Relaxed point defects in W2Se4AsGe (P-6)

Each is one defect in a periodic cell, named by the atoms that it adds and removes. Nearby atoms may have rearranged, and its site needn't be the most stable one. Unless it was free, the lattice is the bulk crystal's, which may come from another functional.

Se in place of one W atom (As18Ge18Se73W35, charge -1, atomic moments summing to 0.8 μB), loosely relaxed in r2SCAN+rVV10:
144
Lattice="9.8692 5.698 0 0 11.3959 0 0 0 28.2641" pbc="T T T"
W 3.422 3.816 0.001
W 4.969 6.645 0.001
W 8.248 6.584 0
W 1.727 6.675 0.001
W 0.011 9.463 0.001
W 3.298 9.488 0.001
W 6.467 9.501 0.001
Se 9.83 10.199 0.001
W 1.634 12.268 0.001
W 4.92 12.351 0.001
W 8.146 12.375 0.001
W 6.597 15.19 0.001
Se 0.009 1.833 1.645
Se 3.263 1.895 1.648
Se 1.81 4.777 1.713
Se 4.999 4.77 1.701
Se 0.004 7.559 1.664
Se 3.335 7.604 1.679
Se 6.62 7.593 1.652
Se 1.644 10.398 1.678
Se 4.883 10.468 1.692
Se 8.043 10.49 1.741
Se 6.546 13.318 1.683
Se 8.245 16.104 1.68
Se 1.642 0.951 4.897
Se 3.288 3.797 4.904
Se 6.577 3.8 4.906
Se 1.641 6.649 4.905
Se 4.933 6.648 4.904
Se 8.223 6.649 4.898
Se 3.286 9.497 4.906
Se 6.576 9.494 4.904
Se 9.866 9.496 4.899
Se 4.93 12.347 4.904
Se 8.223 12.347 4.905
Se 9.867 15.194 4.904
W 3.284 1.899 6.577
W 1.643 4.749 6.572
W 4.928 4.751 6.574
W 8.224 4.752 6.572
W 3.286 7.595 6.574
W 6.577 7.596 6.577
W 9.866 7.595 6.569
W 4.933 10.448 6.573
W 8.218 10.448 6.572
W 1.638 10.451 6.573
W 6.576 13.293 6.574
W 9.865 13.297 6.578
Se 1.641 0.951 8.246
Se 3.286 3.798 8.246
Se 6.577 3.8 8.228
Se 1.642 6.647 8.246
Se 4.933 6.648 8.247
Se 8.223 6.649 8.245
Se 3.286 9.498 8.228
Se 6.577 9.496 8.245
Se 9.866 9.496 8.227
Se 4.931 12.346 8.245
Se 8.222 12.345 8.247
Se 9.867 15.196 8.246
As 3.288 1.898 11.767
As 6.579 3.797 11.816
As 3.29 5.696 11.771
As 6.578 7.595 11.763
As 3.289 9.494 11.816
As 9.868 9.494 11.816
As -0.001 11.394 11.771
As 6.58 11.393 11.772
As 9.868 13.293 11.766
Ge 2.207 3.799 12.903
Ge 5.478 5.712 12.902
Ge 2.186 7.587 12.903
Ge 8.764 7.587 12.902
Ge 5.497 9.494 12.902
Ge 2.188 11.409 12.902
Ge 8.768 11.409 12.903
Ge 5.476 13.286 12.902
Ge 8.787 15.194 12.903
Ge 2.208 3.799 15.362
Ge 5.476 5.709 15.361
Ge 2.188 7.587 15.362
Ge 8.768 7.587 15.362
Ge 5.497 9.499 15.361
Ge 2.187 11.409 15.361
Ge 8.766 11.407 15.361
Ge 5.476 13.284 15.362
Ge 8.787 15.196 15.362
As 0 3.797 16.448
As 3.289 9.495 16.448
As 6.578 15.191 16.448
As 3.289 5.695 16.496
As 6.578 7.595 16.493
As 0.001 11.393 16.496
As 6.579 11.394 16.497
As 3.288 13.293 16.497
As 9.867 13.292 16.495
Se 1.641 0.952 20.019
Se 3.287 3.798 20.019
Se 6.578 3.8 20.036
Se 1.642 6.647 20.019
Se 4.933 6.648 20.018
Se 8.223 6.649 20.02
Se 3.286 9.498 20.036
Se 6.577 9.496 20.02
Se 9.867 9.496 20.038
Se 4.931 12.346 20.019
Se 8.222 12.345 20.018
Se 9.867 15.196 20.019
W 3.284 1.9 21.688
W 1.643 4.749 21.693
W 4.928 4.751 21.691
W 8.224 4.753 21.692
W 3.286 7.595 21.69
W 6.577 7.596 21.688
W 9.866 7.595 21.696
W 4.933 10.448 21.692
W 8.219 10.448 21.692
W 1.638 10.451 21.692
W 6.576 13.293 21.69
W 9.865 13.297 21.686
Se 1.642 0.951 23.367
Se 3.288 3.797 23.361
Se 6.577 3.8 23.359
Se 1.641 6.649 23.36
Se 4.933 6.648 23.36
Se 8.223 6.649 23.367
Se 3.286 9.497 23.359
Se 6.576 9.494 23.36
Se 9.867 9.497 23.366
Se 4.931 12.347 23.361
Se 8.223 12.347 23.36
Se 9.867 15.194 23.361
Se 8.043 10.49 26.524
Se 0.009 1.833 26.619
Se 3.263 1.895 26.618
Se 1.81 4.777 26.553
Se 4.999 4.77 26.564
Se 0.004 7.558 26.601
Se 3.335 7.604 26.586
Se 6.62 7.593 26.613
Se 1.644 10.397 26.587
Se 4.883 10.467 26.573
Se 6.547 13.318 26.583
Se 8.245 16.104 26.585

Se in place of one As atom (As17Ge18Se73W36, charge -1), loosely relaxed in r2SCAN+rVV10:
144
Lattice="9.8692 5.698 0 0 11.3959 0 0 0 28.2641" pbc="T T T"
W 0.015 3.792 0.004
W 3.305 3.792 0.004
W 1.66 6.641 0.004
W 4.95 6.641 0.004
W 8.24 6.641 0.005
W 0.015 9.49 0.004
W 3.305 9.49 0.004
W 6.595 9.49 0.004
W 1.66 12.338 0.004
W 4.95 12.339 0.004
W 8.24 12.339 0.004
W 6.595 15.188 0.004
Se 0.014 1.893 1.673
Se 1.659 4.742 1.673
Se 4.949 4.742 1.673
Se 0.014 7.591 1.673
Se 3.304 7.59 1.673
Se 6.594 7.591 1.673
Se 1.659 10.439 1.673
Se 4.949 10.44 1.673
Se 8.239 10.44 1.673
Se 3.304 13.289 1.673
Se 6.594 13.289 1.673
Se 8.239 16.137 1.673
Se 3.28 3.791 4.923
Se 1.634 6.641 4.921
Se 4.923 6.639 4.922
Se 8.21 6.636 4.916
Se 3.28 9.487 4.922
Se 6.567 9.489 4.919
Se 9.858 9.49 4.916
Se 1.64 12.336 4.917
Se 4.925 12.339 4.924
Se 8.216 12.341 4.922
Se 6.567 15.186 4.923
Se 9.859 15.185 4.922
W 3.278 1.893 6.592
W 1.634 4.744 6.588
W 4.921 4.742 6.592
W 8.214 4.741 6.588
W 3.278 7.585 6.59
W 6.568 7.589 6.588
W 9.858 7.581 6.577
W 1.632 10.44 6.588
W 4.925 10.44 6.59
W 8.209 10.44 6.585
W 6.569 13.286 6.591
W 9.86 13.288 6.594
Se 3.278 9.487 8.247
Se 9.855 9.479 8.231
Se 1.633 0.942 8.26
Se 3.276 3.791 8.266
Se 1.633 6.637 8.269
Se 4.928 6.641 8.264
Se 8.215 6.641 8.258
Se 6.57 9.486 8.262
Se 4.923 12.338 8.264
Se 8.217 12.336 8.266
Se 6.569 15.186 8.251
Se 9.859 15.188 8.264
Se 0.262 4.241 11.523
As 3.285 1.924 11.74
As 6.611 11.396 11.737
As 3.4 5.772 11.775
As 9.811 5.795 11.792
As 6.665 7.59 11.789
As 0 7.743 11.774
As 3.308 9.541 11.824
As 6.605 3.854 11.861
Ge 2.285 3.897 12.828
Ge 8.815 11.52 12.827
Ge 2.206 7.632 12.87
Ge 5.535 9.477 12.882
Ge 2.143 11.439 12.882
Ge 5.497 13.307 12.859
Ge 5.55 5.787 12.964
Ge 8.849 7.779 13.008
Ge 8.807 15.312 12.96
Ge 2.099 3.756 15.301
Ge 2.181 7.579 15.33
Ge 8.789 11.289 15.301
Ge 5.464 13.265 15.314
Ge 5.443 5.7 15.426
Ge 5.505 9.441 15.358
Ge 2.14 11.391 15.357
Ge 8.791 15.167 15.422
Ge 8.625 7.344 15.456
As 3.269 1.898 16.426
As 3.202 5.642 16.447
As 9.793 9.354 16.423
As 3.281 9.485 16.42
As 6.591 11.375 16.419
As 9.862 13.195 16.444
As 6.553 15.149 16.449
As 6.439 7.57 16.666
As 0.049 11.262 16.662
Se 1.64 0.951 20.003
Se 3.283 3.798 20.004
Se 6.571 3.799 20.024
Se 1.636 6.648 20.007
Se 4.924 6.645 20.006
Se 8.216 6.647 20.004
Se 3.281 9.496 20.018
Se 6.572 9.497 20.002
Se 9.863 9.499 20.019
Se 4.927 12.348 20.003
Se 8.218 12.346 20.004
Se 9.861 15.189 20.005
W 3.282 1.901 21.677
W 1.64 4.749 21.68
W 4.922 4.75 21.683
W 8.219 4.749 21.68
W 3.282 7.596 21.68
W 6.568 7.598 21.673
W 9.861 7.597 21.677
W 1.632 10.447 21.677
W 4.928 10.448 21.677
W 8.214 10.448 21.679
W 6.572 13.293 21.68
W 9.86 13.295 21.68
Se 1.637 0.95 23.344
Se 3.282 3.797 23.349
Se 6.573 3.799 23.348
Se 1.638 6.648 23.348
Se 4.928 6.649 23.348
Se 8.216 6.65 23.344
Se 3.281 9.498 23.345
Se 6.571 9.495 23.344
Se 9.861 9.496 23.347
Se 4.926 12.345 23.346
Se 8.217 12.345 23.349
Se 9.863 15.194 23.348
Se 0.014 1.893 26.6
Se 1.659 4.742 26.599
Se 4.949 4.742 26.599
Se 0.014 7.591 26.599
Se 3.304 7.591 26.599
Se 6.594 7.591 26.6
Se 1.659 10.44 26.6
Se 4.949 10.44 26.6
Se 8.239 10.44 26.6
Se 3.304 13.289 26.6
Se 6.594 13.289 26.599
Se 8.239 16.138 26.599

As in place of one Ge atom (As43Ge41Se168W84, charge +1), relaxed in r2SCAN+rVV10:
336
Lattice="13.1589 11.3959 0 -3.2897 17.0939 0 0 0 28.2641" pbc="T T T"
W 0 3.799 -0.001
W 3.29 3.799 -0.001
W 1.646 6.648 -0.001
W 4.935 6.648 -0.001
W 0 9.497 -0.001
W 3.29 9.497 -0.001
W 6.58 9.497 -0.001
W 9.87 9.497 -0.001
W -1.644 12.346 -0.001
W 1.645 12.346 -0.001
W 4.935 12.346 -0.001
W 8.225 12.346 -0.001
W 11.515 12.346 -0.001
W 0.001 15.195 -0.001
W 3.29 15.195 -0.001
W 6.58 15.195 -0.001
W 9.87 15.195 -0.001
W -1.645 18.044 -0.001
W 1.645 18.044 -0.001
W 4.935 18.044 -0.001
W 8.225 18.044 -0.001
W 11.514 18.044 -0.001
W 3.29 20.893 -0.001
W 6.58 20.893 -0.001
W 9.87 20.893 -0.001
W 4.935 23.742 -0.001
W 8.225 23.742 -0.001
W 9.87 26.591 -0.001
Se 0.001 1.899 1.666
Se 1.646 4.748 1.666
Se 4.935 4.748 1.666
Se 0.001 7.597 1.666
Se 3.291 7.597 1.666
Se 6.58 7.597 1.666
Se -1.644 10.446 1.666
Se 1.645 10.446 1.666
Se 4.935 10.446 1.666
Se 8.225 10.446 1.666
Se 11.515 10.446 1.666
Se 0.001 13.295 1.666
Se 3.29 13.295 1.666
Se 6.581 13.295 1.666
Se 9.87 13.295 1.666
Se -1.644 16.144 1.666
Se 1.646 16.144 1.666
Se 4.936 16.144 1.666
Se 8.225 16.144 1.666
Se 11.515 16.144 1.666
Se 0.001 18.992 1.666
Se 3.29 18.993 1.666
Se 6.58 18.993 1.666
Se 9.87 18.993 1.666
Se 4.936 21.842 1.666
Se 8.226 21.842 1.666
Se 6.58 24.691 1.666
Se 9.87 24.691 1.666
Se 0.001 3.8 4.918
Se 3.29 3.799 4.919
Se 1.645 6.649 4.918
Se 4.937 6.649 4.917
Se 0.001 9.497 4.917
Se 3.291 9.498 4.916
Se 6.581 9.498 4.917
Se 9.87 9.498 4.916
Se -1.645 12.347 4.917
Se 1.647 12.347 4.917
Se 4.935 12.348 4.917
Se 8.227 12.348 4.918
Se 11.514 12.348 4.919
Se 0.001 15.195 4.919
Se 3.29 15.195 4.917
Se 6.581 15.196 4.916
Se 9.87 15.194 4.918
Se -1.643 18.044 4.919
Se 1.645 18.045 4.918
Se 4.937 18.046 4.916
Se 8.224 18.045 4.916
Se 11.516 18.046 4.917
Se 3.29 20.894 4.917
Se 6.581 20.893 4.916
Se 9.87 20.894 4.916
Se 4.935 23.744 4.917
Se 8.227 23.744 4.917
Se 9.87 26.591 4.918
W 0.002 1.897 6.585
W 1.648 4.75 6.586
W 4.934 4.751 6.585
W 0.001 7.598 6.588
W 3.291 7.595 6.584
W 6.581 7.598 6.588
W -1.642 10.448 6.584
W 1.644 10.448 6.584
W 4.938 10.448 6.584
W 8.223 10.449 6.584
W 11.517 10.448 6.585
W 0.002 13.292 6.585
W 3.291 13.296 6.588
W 6.581 13.293 6.584
W 9.871 13.296 6.59
W -1.646 16.146 6.587
W 1.649 16.146 6.586
W 4.934 16.147 6.584
W 8.228 16.147 6.584
W 11.513 16.147 6.584
W 0.002 18.993 6.589
W 3.292 18.991 6.584
W 6.581 18.994 6.587
W 9.87 18.991 6.583
W 4.938 21.844 6.584
W 8.223 21.845 6.583
W 6.581 24.689 6.584
W 9.871 24.692 6.588
Se 0 3.8 8.239
Se 3.29 9.498 8.238
Se 9.868 9.498 8.238
Se 0.002 15.192 8.241
Se 6.58 15.196 8.238
Se 3.291 20.894 8.238
Se 9.869 20.893 8.238
Se 3.291 3.799 8.258
Se 1.645 6.65 8.257
Se 4.937 6.65 8.256
Se 0.001 9.498 8.256
Se 6.58 9.498 8.256
Se -1.644 12.345 8.256
Se 1.647 12.347 8.256
Se 4.935 12.347 8.256
Se 8.225 12.348 8.257
Se 11.515 12.345 8.258
Se 3.292 15.195 8.256
Se 9.869 15.197 8.257
Se -1.643 18.046 8.256
Se 1.646 18.046 8.257
Se 4.938 18.046 8.256
Se 8.225 18.046 8.256
Se 11.515 18.046 8.256
Se 6.581 20.894 8.256
Se 4.935 23.743 8.256
Se 8.225 23.743 8.256
Se 9.868 26.591 8.257
As 0.026 7.621 11.75
As 3.306 13.307 11.748
As 9.882 24.698 11.746
As 0.025 3.829 11.804
As 3.32 5.711 11.753
As 6.606 7.618 11.753
As 3.318 9.509 11.805
As 9.893 9.524 11.8
As 0.029 11.42 11.751
As 6.598 11.413 11.752
As 9.897 13.306 11.751
As 0.013 15.231 11.825
As 6.61 15.21 11.801
As -3.252 17.113 11.783
As 3.325 17.108 11.754
As 9.892 17.114 11.756
As 0.015 18.996 11.779
As 6.609 19.011 11.752
As 3.305 20.912 11.802
As 9.895 20.909 11.803
As 6.598 22.807 11.755
Ge 2.224 3.833 12.908
Ge -1.081 5.742 12.895
Ge 5.507 5.734 12.899
Ge 2.212 7.602 12.895
Ge -1.057 9.517 12.894
Ge 5.528 9.514 12.897
Ge 2.216 11.419 12.896
Ge 8.786 11.428 12.896
Ge -1.097 13.287 12.899
Ge 5.504 13.305 12.891
Ge 12.079 13.327 12.905
Ge 2.255 15.215 12.901
Ge 8.82 15.212 12.895
Ge 5.519 17.124 12.895
Ge 2.235 18.992 12.905
Ge 8.795 19.002 12.898
Ge 5.523 20.904 12.893
Ge 8.786 22.811 12.896
Ge 5.507 24.698 12.894
Ge 8.807 26.585 12.904
As -1.078 17.126 12.966
Ge 2.227 3.834 15.364
Ge -1.081 5.734 15.355
Ge 5.506 5.733 15.357
Ge 2.214 7.607 15.355
Ge -1.056 9.514 15.354
Ge 5.528 9.515 15.355
Ge 2.216 11.423 15.355
Ge 8.792 11.427 15.353
Ge -1.085 13.281 15.356
Ge 5.504 13.3 15.351
Ge 12.071 13.317 15.361
Ge 2.255 15.205 15.359
Ge 8.815 15.21 15.354
Ge 5.516 17.123 15.355
Ge 2.232 19.002 15.362
Ge 8.794 18.999 15.357
Ge 5.527 20.906 15.352
Ge 8.788 22.811 15.355
Ge 5.504 24.698 15.354
Ge 8.802 26.591 15.36
Ge -1.074 17.121 15.483
As 0.02 3.822 16.449
As 3.317 9.514 16.443
As 9.887 9.516 16.448
As 0.041 15.179 16.441
As 6.606 15.207 16.443
As 3.319 20.916 16.446
As 9.896 20.908 16.446
As 3.317 5.722 16.496
As 0.024 7.616 16.492
As 6.607 7.617 16.495
As 0.028 11.408 16.494
As 6.604 11.415 16.49
As 13.148 11.412 16.492
As 3.319 13.304 16.498
As 9.887 13.311 16.5
As 3.322 17.108 16.49
As 9.891 17.109 16.493
As 0.04 19.039 16.497
As 6.606 19.01 16.496
As 6.599 22.807 16.49
As 9.889 24.7 16.494
Se 0.001 3.8 20.02
Se 3.291 3.8 20.002
Se 1.645 6.649 20.002
Se 4.937 6.65 20.002
Se 0.001 9.497 20.002
Se 3.291 9.497 20.019
Se 6.58 9.497 20.002
Se 9.869 9.498 20.02
Se -1.644 12.346 20.001
Se 1.647 12.347 20.001
Se 4.935 12.346 20.002
Se 8.226 12.347 20.002
Se 11.514 12.347 20.002
Se 0.001 15.195 20.018
Se 3.292 15.195 20.002
Se 6.58 15.196 20.019
Se 9.87 15.196 20.002
Se -1.644 18.046 20.001
Se 1.646 18.045 20.001
Se 4.937 18.045 20.002
Se 8.225 18.045 20.002
Se 11.516 18.045 20.002
Se 3.291 20.894 20.02
Se 6.58 20.893 20.002
Se 9.87 20.893 20.019
Se 4.935 23.743 20.002
Se 8.226 23.743 20.002
Se 9.869 26.591 20.001
W 0.001 1.897 21.673
W 1.648 4.75 21.674
W 4.934 4.75 21.674
W 0.002 7.598 21.67
W 3.291 7.595 21.674
W 6.581 7.598 21.67
W -1.641 10.448 21.673
W 1.644 10.448 21.674
W 4.938 10.448 21.674
W 8.223 10.448 21.674
W 11.517 10.448 21.673
W 0.002 13.292 21.673
W 3.291 13.296 21.67
W 6.581 13.293 21.674
W 9.871 13.296 21.67
W -1.646 16.146 21.672
W 1.648 16.146 21.673
W 4.934 16.146 21.674
W 8.228 16.146 21.674
W 11.513 16.146 21.674
W 0.002 18.994 21.67
W 3.291 18.991 21.674
W 6.581 18.994 21.67
W 9.871 18.991 21.674
W 4.938 21.844 21.674
W 8.224 21.844 21.674
W 6.581 24.689 21.674
W 9.871 24.692 21.669
Se 0.001 3.8 23.341
Se 3.291 3.799 23.341
Se 1.645 6.649 23.341
Se 4.937 6.649 23.341
Se 0.001 9.497 23.341
Se 3.291 9.498 23.342
Se 6.581 9.497 23.341
Se 9.87 9.498 23.341
Se -1.644 12.347 23.34
Se 1.647 12.347 23.34
Se 4.935 12.347 23.341
Se 8.226 12.347 23.341
Se 11.514 12.347 23.34
Se 0.001 15.195 23.34
Se 3.291 15.195 23.341
Se 6.581 15.196 23.342
Se 9.87 15.195 23.341
Se -1.643 18.045 23.34
Se 1.645 18.045 23.34
Se 4.937 18.045 23.341
Se 8.224 18.045 23.341
Se 11.516 18.045 23.341
Se 3.291 20.894 23.342
Se 6.581 20.893 23.341
Se 9.87 20.894 23.341
Se 4.935 23.743 23.341
Se 8.227 23.743 23.34
Se 9.87 26.591 23.34
Se 0.001 1.899 26.595
Se 1.646 4.748 26.595
Se 4.935 4.748 26.595
Se 0.001 7.597 26.596
Se 3.291 7.597 26.596
Se 6.58 7.597 26.596
Se -1.644 10.446 26.596
Se 1.646 10.446 26.596
Se 4.935 10.446 26.596
Se 8.225 10.446 26.596
Se 11.515 10.446 26.596
Se 0.001 13.295 26.596
Se 3.29 13.295 26.596
Se 6.581 13.295 26.595
Se 9.87 13.295 26.596
Se -1.644 16.144 26.595
Se 1.646 16.144 26.595
Se 4.936 16.144 26.595
Se 8.225 16.143 26.596
Se 11.515 16.144 26.596
Se 0.001 18.992 26.596
Se 3.29 18.993 26.595
Se 6.58 18.993 26.596
Se 9.87 18.993 26.595
Se 4.936 21.842 26.595
Se 8.226 21.842 26.596
Se 6.58 24.691 26.596
Se 9.87 24.691 26.596

Se in place of one As atom (As41Ge42Se169W84, charge +1), relaxed in r2SCAN+rVV10:
336
Lattice="13.1589 11.3959 0 -3.2897 17.0939 0 0 0 28.2641" pbc="T T T"
W 0 3.799 0
W 3.29 3.799 0
W 1.646 6.648 0
W 4.935 6.648 0
W 0 9.496 0
W 3.29 9.497 0
W 6.58 9.497 0
W 9.87 9.497 0
W -1.644 12.346 0
W 1.645 12.345 0
W 4.935 12.346 0
W 8.225 12.346 0
W 11.515 12.346 0
W 0.001 15.195 0
W 3.29 15.195 0
W 6.58 15.194 0
W 9.87 15.195 0
W -1.645 18.043 0
W 1.645 18.044 0
W 4.935 18.044 0
W 8.225 18.044 0
W 11.514 18.044 0
W 3.29 20.893 0
W 6.58 20.893 0
W 9.87 20.893 0
W 4.935 23.741 0
W 8.225 23.742 0
W 9.87 26.591 0
Se 0.001 1.899 1.667
Se 1.646 4.748 1.667
Se 4.935 4.748 1.667
Se 0.001 7.596 1.667
Se 3.291 7.597 1.667
Se 6.58 7.597 1.667
Se -1.644 10.446 1.667
Se 1.645 10.445 1.667
Se 4.935 10.446 1.667
Se 8.225 10.446 1.667
Se 11.515 10.446 1.667
Se 0.001 13.295 1.667
Se 3.29 13.295 1.667
Se 6.58 13.295 1.667
Se 9.87 13.295 1.667
Se -1.644 16.143 1.667
Se 1.646 16.144 1.667
Se 4.936 16.144 1.667
Se 8.225 16.143 1.667
Se 11.515 16.144 1.667
Se 0.001 18.992 1.667
Se 3.29 18.993 1.667
Se 6.58 18.993 1.667
Se 9.87 18.993 1.667
Se 4.936 21.841 1.667
Se 8.226 21.842 1.667
Se 6.58 24.69 1.667
Se 9.87 24.691 1.667
Se -0.001 3.8 4.927
Se 3.287 3.8 4.923
Se 1.642 6.648 4.924
Se 4.934 6.65 4.921
Se -0.001 9.496 4.921
Se 3.288 9.498 4.919
Se 6.578 9.497 4.92
Se 9.868 9.498 4.919
Se -1.647 12.347 4.92
Se 1.644 12.347 4.919
Se 4.933 12.347 4.919
Se 8.224 12.348 4.92
Se 11.513 12.348 4.923
Se -0.002 15.196 4.919
Se 3.288 15.195 4.919
Se 6.578 15.196 4.919
Se 9.87 15.195 4.924
Se -1.646 18.046 4.923
Se 1.642 18.046 4.92
Se 4.934 18.046 4.92
Se 8.222 18.046 4.921
Se 11.514 18.044 4.924
Se 3.288 20.894 4.92
Se 6.578 20.892 4.92
Se 9.868 20.894 4.92
Se 4.932 23.743 4.92
Se 8.224 23.743 4.919
Se 9.868 26.591 4.92
W -0.001 1.898 6.594
W 1.646 4.75 6.594
W 4.932 4.751 6.589
W -0.001 7.598 6.593
W 3.289 7.596 6.588
W 6.579 7.598 6.591
W -1.644 10.448 6.588
W 1.642 10.449 6.587
W 4.936 10.448 6.587
W 8.221 10.448 6.587
W 11.515 10.447 6.588
W -0.001 13.293 6.587
W 3.289 13.296 6.59
W 6.578 13.293 6.587
W 9.868 13.295 6.593
W -1.648 16.145 6.588
W 1.646 16.146 6.587
W 4.931 16.146 6.587
W 8.225 16.146 6.588
W 11.511 16.146 6.594
W 0 18.994 6.593
W 3.289 18.992 6.588
W 6.578 18.994 6.591
W 9.868 18.992 6.589
W 4.936 21.844 6.587
W 8.22 21.844 6.587
W 6.578 24.689 6.587
W 9.868 24.691 6.591
Se 3.289 9.5 8.242
Se 9.867 9.497 8.241
Se -0.001 15.195 8.241
Se 6.577 15.196 8.242
Se 3.289 20.894 8.242
Se 9.867 20.896 8.242
Se -0.001 3.8 8.255
Se 3.291 3.799 8.262
Se 1.644 6.651 8.261
Se 4.935 6.65 8.26
Se -0.001 9.499 8.26
Se 6.578 9.497 8.259
Se -1.646 12.347 8.259
Se 1.644 12.348 8.259
Se 4.933 12.347 8.259
Se 8.222 12.347 8.26
Se 11.511 12.345 8.261
Se 3.289 15.195 8.259
Se 9.865 15.195 8.261
Se -1.644 18.043 8.26
Se 1.644 18.044 8.26
Se 4.934 18.045 8.259
Se 8.222 18.046 8.26
Se 11.512 18.048 8.261
Se 6.578 20.893 8.259
Se 4.933 23.743 8.259
Se 8.223 23.743 8.259
Se 9.868 26.59 8.259
As 3.294 5.693 11.746
As 0.025 7.583 11.741
As 6.587 7.583 11.747
As 6.585 11.386 11.75
As 9.866 13.293 11.741
As -3.268 17.076 11.749
As 9.867 17.069 11.743
As 0.002 18.96 11.746
As 6.583 18.975 11.742
As 6.587 22.777 11.749
As 9.881 24.676 11.745
As 3.302 9.484 11.803
As 9.877 9.479 11.798
As 0.013 11.376 11.751
As 3.296 13.278 11.751
As 0.007 15.173 11.806
As 6.581 15.179 11.803
As 3.288 17.075 11.751
As 3.301 20.875 11.798
As 9.875 20.883 11.797
Se 0.009 3.781 11.975
Ge 2.329 3.78 12.94
Ge 5.497 5.693 12.889
Ge 2.207 7.58 12.905
Ge -1.077 9.484 12.888
Ge 5.513 9.483 12.891
Ge 2.199 11.394 12.896
Ge 8.775 11.387 12.887
Ge 12.008 13.176 12.939
Ge -1.094 13.26 12.894
Ge 5.482 13.268 12.894
Ge 2.218 15.175 12.896
Ge 8.783 15.182 12.903
Ge -1.087 17.077 12.909
Ge 5.48 17.095 12.889
Ge 12.014 17.184 12.935
Ge 2.203 18.969 12.893
Ge 8.771 18.977 12.884
Ge 5.513 20.878 12.889
Ge 8.774 22.795 12.89
Ge 5.487 24.662 12.891
Ge 8.794 26.567 12.89
Ge -1.076 9.484 15.348
Ge 5.512 9.482 15.35
Ge 8.771 11.387 15.348
Ge 5.483 17.098 15.348
Ge 8.769 18.978 15.345
Ge 5.513 20.879 15.347
Ge 8.774 22.792 15.349
Ge 5.49 24.666 15.349
Ge 2.22 3.784 15.402
Ge -1.094 5.695 15.397
Ge 5.503 5.698 15.35
Ge 2.202 7.58 15.36
Ge 2.197 11.394 15.355
Ge -1.096 13.261 15.352
Ge 5.484 13.269 15.352
Ge 12.065 13.266 15.401
Ge 2.219 15.176 15.355
Ge 8.783 15.184 15.36
Ge -1.088 17.08 15.365
Ge 2.21 18.968 15.354
Ge 8.794 26.563 15.351
As 3.305 9.488 16.444
As 9.876 9.482 16.439
As 0.01 15.166 16.445
As 6.575 15.184 16.442
As 3.306 20.879 16.439
As 9.875 20.88 16.436
As 0.007 3.783 16.456
As 3.313 5.694 16.487
As 0.01 7.593 16.491
As 6.593 7.587 16.491
As 0.006 11.376 16.489
As 6.585 11.382 16.488
As 3.298 13.279 16.494
As 9.86 13.278 16.489
As -3.282 17.061 16.491
As 3.298 17.075 16.49
As 9.86 17.088 16.486
As 0.021 18.967 16.492
As 6.585 18.98 16.49
As 6.587 22.778 16.487
As 9.877 24.671 16.493
Se 0 3.798 20.019
Se 3.29 3.797 20.001
Se 1.645 6.648 20.001
Se 4.935 6.648 20.001
Se 0 9.496 20.001
Se 3.29 9.497 20.018
Se 6.579 9.495 20
Se 9.869 9.496 20.017
Se -1.645 12.345 20
Se 1.645 12.346 20.001
Se 4.934 12.345 20.001
Se 8.224 12.346 20.001
Se 11.514 12.345 20.001
Se 0 15.194 20.019
Se 3.29 15.193 20.001
Se 6.579 15.194 20.018
Se 9.869 15.193 20.001
Se -1.644 18.043 20.001
Se 1.645 18.043 20.001
Se 4.935 18.043 20
Se 8.224 18.043 20
Se 11.514 18.044 20.001
Se 3.29 20.892 20.017
Se 6.579 20.891 20
Se 9.869 20.893 20.017
Se 4.934 23.741 20
Se 8.224 23.742 20
Se 9.869 26.589 20.001
W 0.001 1.895 21.673
W 1.648 4.749 21.673
W 4.933 4.749 21.672
W 0.001 7.596 21.669
W 3.29 7.594 21.673
W 6.58 7.596 21.669
W -1.642 10.446 21.672
W 1.643 10.447 21.673
W 4.938 10.446 21.673
W 8.222 10.446 21.672
W 11.516 10.446 21.672
W 0 13.291 21.673
W 3.29 13.294 21.669
W 6.58 13.292 21.673
W 9.869 13.294 21.669
W -1.647 16.144 21.673
W 1.648 16.144 21.673
W 4.933 16.145 21.673
W 8.227 16.145 21.673
W 11.512 16.145 21.673
W 0.001 18.992 21.669
W 3.29 18.99 21.672
W 6.58 18.992 21.668
W 9.869 18.99 21.672
W 4.937 21.842 21.672
W 8.222 21.842 21.672
W 6.58 24.688 21.672
W 9.87 24.689 21.669
Se 0 3.798 23.34
Se 3.29 3.797 23.34
Se 1.644 6.648 23.34
Se 4.936 6.648 23.34
Se 0 9.495 23.34
Se 3.29 9.496 23.341
Se 6.58 9.495 23.34
Se 9.869 9.496 23.34
Se -1.646 12.345 23.34
Se 1.646 12.346 23.34
Se 4.934 12.346 23.34
Se 8.225 12.345 23.34
Se 11.513 12.345 23.34
Se 0 15.194 23.341
Se 3.29 15.193 23.34
Se 6.579 15.194 23.34
Se 9.869 15.193 23.34
Se -1.644 18.043 23.34
Se 1.644 18.044 23.34
Se 4.936 18.044 23.34
Se 8.223 18.044 23.34
Se 11.514 18.044 23.34
Se 3.29 20.892 23.34
Se 6.579 20.891 23.339
Se 9.869 20.892 23.34
Se 4.934 23.741 23.34
Se 8.225 23.741 23.339
Se 9.869 26.588 23.34
Se 0.001 1.899 26.596
Se 1.646 4.748 26.597
Se 4.935 4.748 26.596
Se 0.001 7.596 26.596
Se 3.291 7.597 26.596
Se 6.58 7.597 26.596
Se -1.644 10.446 26.596
Se 1.645 10.445 26.596
Se 4.935 10.446 26.596
Se 8.225 10.446 26.596
Se 11.515 10.446 26.596
Se 0.001 13.295 26.596
Se 3.29 13.295 26.596
Se 6.58 13.295 26.596
Se 9.87 13.295 26.597
Se -1.644 16.143 26.596
Se 1.646 16.144 26.596
Se 4.936 16.144 26.596
Se 8.225 16.143 26.596
Se 11.515 16.144 26.596
Se 0.001 18.992 26.597
Se 3.29 18.993 26.596
Se 6.58 18.993 26.596
Se 9.87 18.993 26.596
Se 4.936 21.841 26.596
Se 8.226 21.842 26.596
Se 6.58 24.69 26.596
Se 9.87 24.691 26.596
